Relaxed structures: R-3 BaSnF6(01-12) on F-43m AlSb(110)

3 cells of BaSnF6(01-12) on 4 of AlSb(110), with [2-201] along [1-10]; the film is strained by +3.2% and −2.8% in the plane and −0.5% along its normal. The learned potential PET-MAD placed the film on the substrate, for up to three pairs of terminations. DFT then relaxed up to 6 Å on each side of the interface, with the rest of the substrate held and the rest of the film rigid, and the same atoms of each slab alone.

The interface (44 Al, 18 Ba, 108 F, 44 Sb and 18 Sn atoms), relaxed in r2SCAN+rVV10:
232
Lattice="8.7189 0 0 0 12.3304 0 0 0 57.6" pbc="T T F"
Sb 2.175 1.735 7.148
Sb 6.535 1.735 7.148
Sb 2.175 7.9 7.148
Sb 6.535 7.9 7.148
Al 4.353 0.486 7.958
Al 8.712 0.486 7.958
Al 4.353 6.652 7.958
Al 8.712 6.652 7.958
Al 2.182 3.056 9.475
Al 6.542 3.056 9.475
Al 2.182 9.221 9.475
Al 6.542 9.221 9.475
Sb 0.002 4.606 9.614
Sb 4.361 4.606 9.614
Sb 0.002 10.772 9.614
Sb 4.361 10.772 9.614
Sb 2.181 1.57 11.728
Sb 6.541 1.57 11.728
Sb 2.181 7.736 11.728
Sb 6.541 7.736 11.728
Al 4.359 0.02 11.774
Al 8.718 0.02 11.774
Al 4.359 6.186 11.774
Al 8.718 6.186 11.774
Al 2.18 3.083 13.931
Al 6.539 3.083 13.931
Sb 0 4.624 13.931
Sb 4.359 4.624 13.931
Al 2.18 9.248 13.931
Al 6.539 9.248 13.931
Sb 0 10.789 13.931
Sb 4.359 10.789 13.931
Al 0 0 16.11
Al 4.359 0 16.11
Sb 2.18 1.541 16.11
Sb 6.539 1.541 16.11
Al 0 6.165 16.11
Al 4.359 6.165 16.11
Sb 2.18 7.707 16.11
Sb 6.539 7.707 16.11
Al 2.18 3.083 18.29
Al 6.539 3.083 18.29
Sb 0 4.624 18.29
Sb 4.359 4.624 18.29
Al 2.18 9.248 18.29
Al 6.539 9.248 18.29
Sb 0 10.789 18.29
Sb 4.359 10.789 18.29
Al 0 0 20.47
Al 4.359 0 20.47
Sb 2.18 1.541 20.47
Sb 6.539 1.541 20.47
Al 0 6.165 20.47
Al 4.359 6.165 20.47
Sb 2.18 7.707 20.47
Sb 6.539 7.707 20.47
Al 2.18 3.083 22.649
Al 6.539 3.083 22.649
Sb 0 4.624 22.649
Sb 4.359 4.624 22.649
Al 2.18 9.248 22.649
Al 6.539 9.248 22.649
Sb 0 10.789 22.649
Sb 4.359 10.789 22.649
Al 4.388 0.04 24.795
Al 8.702 0.075 24.771
Sb 2.196 1.573 24.841
Al 8.718 6.144 24.833
Sb 2.207 7.667 24.801
Sb 6.548 7.706 24.85
Sb 6.534 1.624 24.913
Al 4.397 6.119 24.879
Al 2.158 9.27 26.923
Sb 4.394 10.756 26.931
Sb 8.718 10.82 26.871
Sb 0.017 4.579 27.042
Al 2.24 3.079 27.062
Al 6.594 9.231 27.059
Al 6.543 3.051 27.245
Sb 4.391 4.656 27.157
Al 0.023 6.697 28.607
Al 4.384 0.379 28.682
Al 0.21 0.011 29.013
Al 4.288 6.54 29.082
Sb 2.23 1.683 29.322
Sb 2.131 8.083 29.255
Sb 6.549 7.938 29.394
Sb 6.668 1.449 29.515
F 0.538 11.056 30.231
F 4.178 5.887 30.788
F 8.346 3.304 31.39
F 1.656 6.288 31.84
F 7.273 10.606 31.839
F 4.578 2.435 31.898
F 3.851 8.491 32.025
F 0.427 0.483 32.181
F 6.311 4.641 32.192
Sn 6.549 2.663 32.329
Sn 0.428 10.868 32.294
F 2.382 10.966 32.398
F 0.619 8.921 32.518
Sn 3.437 6.665 32.564
Ba 1.883 2.705 32.691
Ba 7.813 6.672 32.71
Ba 4.928 10.927 32.741
F 6.483 0.7 33
F 3.474 4.806 33.223
F 5.205 6.723 33.47
F 8.114 2.604 33.705
F 3.733 0.588 33.998
F 0.893 4.877 33.995
F 6.774 8.884 34.014
F 5.712 2.923 34.22
F 2.656 7.198 34.29
F 0.186 10.926 34.251
F 4.245 9.307 34.903
F 1.289 0.976 34.951
F 7.164 5.144 34.959
F 3.046 2.934 35.282
F 0.151 7.092 35.308
F 6.078 11.154 35.253
Ba 7.39 1.153 35.69
Ba 4.625 5.045 35.693
Sn 3.058 1.032 35.792
Sn 0.215 5.167 35.813
Sn 6.011 9.249 35.799
Ba 1.635 9.26 35.824
F 0.299 3.263 36.329
F 6.042 7.341 36.275
F 3.148 11.439 36.267
F 4.843 1.094 36.63
F 2.001 5.251 36.631
F 7.777 9.308 36.676
F 6.391 3.301 37.138
F 3.485 7.411 37.138
F 0.579 11.521 37.138
F 2.363 1.359 37.593
F 8.176 5.469 37.593
F 5.269 9.579 37.593
F 3.877 3.573 38.057
F 0.971 7.683 38.057
F 6.784 11.793 38.057
F 8.479 1.418 38.435
F 5.573 5.528 38.435
F 2.666 9.638 38.435
Ba 1.291 3.615 38.94
Sn 5.65 3.617 38.941
Sn 2.744 7.727 38.941
Ba 7.104 7.725 38.94
Ba 4.197 11.835 38.94
Sn 8.557 11.837 38.941
F 5.725 1.707 39.445
F 2.819 5.817 39.445
F 8.631 9.927 39.445
F 7.425 3.654 39.823
F 4.519 7.764 39.823
F 1.612 11.874 39.823
F 3.121 1.76 40.289
F 0.215 5.87 40.289
F 6.028 9.98 40.289
F 4.906 3.928 40.745
F 1.999 8.038 40.745
F 7.812 12.148 40.745
F 0.607 2.032 41.209
F 6.42 6.142 41.209
F 3.514 10.252 41.209
F 2.303 3.987 41.587
F 8.116 8.098 41.587
F 5.209 12.208 41.587
Sn 2.38 2.076 42.093
Ba 6.74 2.074 42.092
Ba 3.834 6.184 42.092
Sn 8.193 6.186 42.093
Ba 0.927 10.294 42.092
Sn 5.287 10.297 42.093
F 2.455 0.166 42.597
F 8.268 4.276 42.597
F 5.361 8.386 42.597
F 4.155 2.113 42.975
F 1.249 6.223 42.975
F 7.061 10.334 42.975
F 8.57 0.219 43.441
F 5.664 4.33 43.441
F 2.758 8.44 43.441
F 1.636 2.388 43.897
F 7.448 6.498 43.897
F 4.542 10.608 43.897
F 6.056 0.491 44.36
F 3.15 4.601 44.36
F 0.244 8.711 44.36
F 7.758 2.467 44.755
F 4.852 6.577 44.755
F 1.946 10.687 44.755
Sn 7.828 0.551 45.225
Sn 4.922 4.661 45.225
Sn 2.016 8.771 45.225
Ba 3.477 0.519 45.33
Ba 0.571 4.63 45.33
Ba 6.383 8.74 45.33
F 4.952 2.747 45.741
F 2.046 6.857 45.741
F 7.858 10.967 45.741
F 0.876 0.582 46.097
F 6.688 4.692 46.097
F 3.782 8.802 46.097
F 2.361 2.758 46.772
F 8.173 6.868 46.772
F 5.267 10.978 46.772
F 7.132 0.882 47.045
F 4.226 4.992 47.045
F 1.32 9.102 47.045
F 8.579 3.131 47.585
F 5.672 7.241 47.585
F 2.766 11.352 47.585
F 4.539 0.933 47.966
F 1.633 5.043 47.966
F 7.446 9.153 47.966
Ba 6.016 3.066 48.293
Ba 3.109 7.176 48.293
Ba 0.203 11.286 48.293
Sn 1.621 3.124 48.587
Sn 7.434 7.234 48.587
Sn 4.528 11.344 48.587
F 1.321 1.206 48.95
F 7.134 5.316 48.95
F 4.228 9.426 48.95
F 3.469 3.341 49.273
F 0.563 7.451 49.273
F 6.375 11.562 49.273
F 0.706 3.593 50.209
F 6.519 7.704 50.209
F 3.612 11.814 50.209

The strained slab of R-3 BaSnF6(01-12) alone (18 Ba, 108 F and 18 Sn atoms), relaxed in r2SCAN+rVV10:
144
Lattice="8.7189 0 0 0 12.3304 0 0 0 33.6" pbc="T T F"
F 7.323 2.174 7.133
F 4.417 6.286 7.133
F 1.51 10.395 7.133
F 4.584 2.413 8.073
F 1.678 6.524 8.074
F 7.49 10.634 8.074
F 0.891 0.444 8.399
F 6.703 4.554 8.399
F 3.796 8.664 8.4
Sn 6.425 2.638 8.761
Sn 3.519 6.748 8.761
Sn 0.613 10.858 8.761
Ba 2.038 2.693 9.038
Ba 7.851 6.803 9.038
Ba 4.944 10.913 9.039
F 6.423 0.721 9.38
F 3.517 4.831 9.378
F 0.61 8.941 9.38
F 8.188 2.631 9.756
F 5.282 6.741 9.755
F 2.376 10.851 9.755
F 3.809 0.77 10.256
F 0.903 4.879 10.257
F 6.715 8.989 10.256
F 5.685 3.005 10.569
F 2.78 7.114 10.569
F 8.592 11.225 10.569
F 1.362 1.075 11.225
F 7.175 5.185 11.225
F 4.269 9.295 11.225
F 3.091 3.013 11.569
F 0.185 7.123 11.569
F 5.997 11.233 11.569
Ba 7.489 1.124 11.992
Ba 4.583 5.234 11.992
Ba 1.677 9.344 11.992
Sn 3.131 1.1 12.085
Sn 0.225 5.21 12.085
Sn 6.038 9.32 12.085
F 0.305 3.299 12.561
F 6.118 7.409 12.561
F 3.212 11.519 12.561
F 4.913 1.174 12.913
F 2.007 5.284 12.913
F 7.82 9.395 12.914
F 6.43 3.368 13.419
F 3.524 7.478 13.419
F 0.618 11.588 13.419
F 2.402 1.425 13.875
F 8.214 5.536 13.875
F 5.308 9.646 13.875
F 3.916 3.639 14.338
F 1.01 7.749 14.338
F 6.822 11.86 14.338
F 8.518 1.485 14.717
F 5.612 5.595 14.717
F 2.705 9.705 14.717
Ba 1.33 3.681 15.221
Sn 5.689 3.684 15.223
Sn 2.783 7.794 15.223
Ba 7.143 7.791 15.221
Ba 4.236 11.902 15.221
Sn 8.595 11.904 15.223
F 5.764 1.773 15.727
F 2.857 5.884 15.727
F 8.67 9.994 15.727
F 7.464 3.721 16.104
F 4.557 7.831 16.104
F 1.651 11.941 16.104
F 3.16 1.827 16.571
F 0.254 5.937 16.571
F 6.066 10.047 16.571
F 4.944 3.995 17.026
F 2.038 8.105 17.026
F 7.851 12.215 17.026
F 0.646 2.099 17.49
F 6.459 6.209 17.49
F 3.552 10.319 17.49
F 2.342 4.054 17.869
F 8.154 8.164 17.869
F 5.248 12.274 17.869
Sn 2.419 2.143 18.375
Ba 6.779 2.141 18.373
Ba 3.873 6.251 18.373
Sn 8.232 6.253 18.375
Ba 0.966 10.361 18.373
Sn 5.326 10.363 18.375
F 2.494 0.233 18.879
F 8.306 4.343 18.879
F 5.4 8.453 18.879
F 4.194 2.18 19.256
F 1.288 6.29 19.256
F 7.1 10.4 19.256
F 8.609 0.286 19.723
F 5.703 4.396 19.723
F 2.796 8.506 19.723
F 1.675 2.454 20.178
F 7.487 6.564 20.178
F 4.581 10.674 20.178
F 6.095 0.558 20.642
F 3.189 4.668 20.642
F 0.282 8.778 20.642
F 7.797 2.533 21.037
F 4.891 6.643 21.037
F 1.984 10.754 21.037
Sn 7.867 0.617 21.507
Sn 4.961 4.727 21.507
Sn 2.054 8.838 21.507
Ba 3.516 0.586 21.612
Ba 0.61 4.696 21.612
Ba 6.422 8.806 21.612
F 4.991 2.813 22.023
F 2.085 6.923 22.023
F 7.897 11.033 22.023
F 0.915 0.648 22.379
F 6.727 4.758 22.379
F 3.821 8.868 22.379
F 2.399 2.824 23.054
F 8.212 6.935 23.054
F 5.306 11.045 23.054
F 7.171 0.948 23.327
F 4.265 5.058 23.327
F 1.359 9.169 23.327
F 8.617 3.198 23.867
F 5.711 7.308 23.867
F 2.805 11.418 23.867
F 4.578 0.999 24.248
F 1.672 5.109 24.248
F 7.485 9.22 24.248
Ba 6.055 3.133 24.575
Ba 3.148 7.243 24.575
Ba 0.242 11.353 24.575
Sn 1.66 3.19 24.869
Sn 7.473 7.301 24.869
Sn 4.567 11.411 24.869
F 1.36 1.272 25.232
F 7.173 5.383 25.232
F 4.267 9.493 25.232
F 3.508 3.408 25.555
F 0.602 7.518 25.555
F 6.414 11.628 25.555
F 0.745 3.66 26.49
F 6.558 7.77 26.49
F 3.651 11.88 26.49
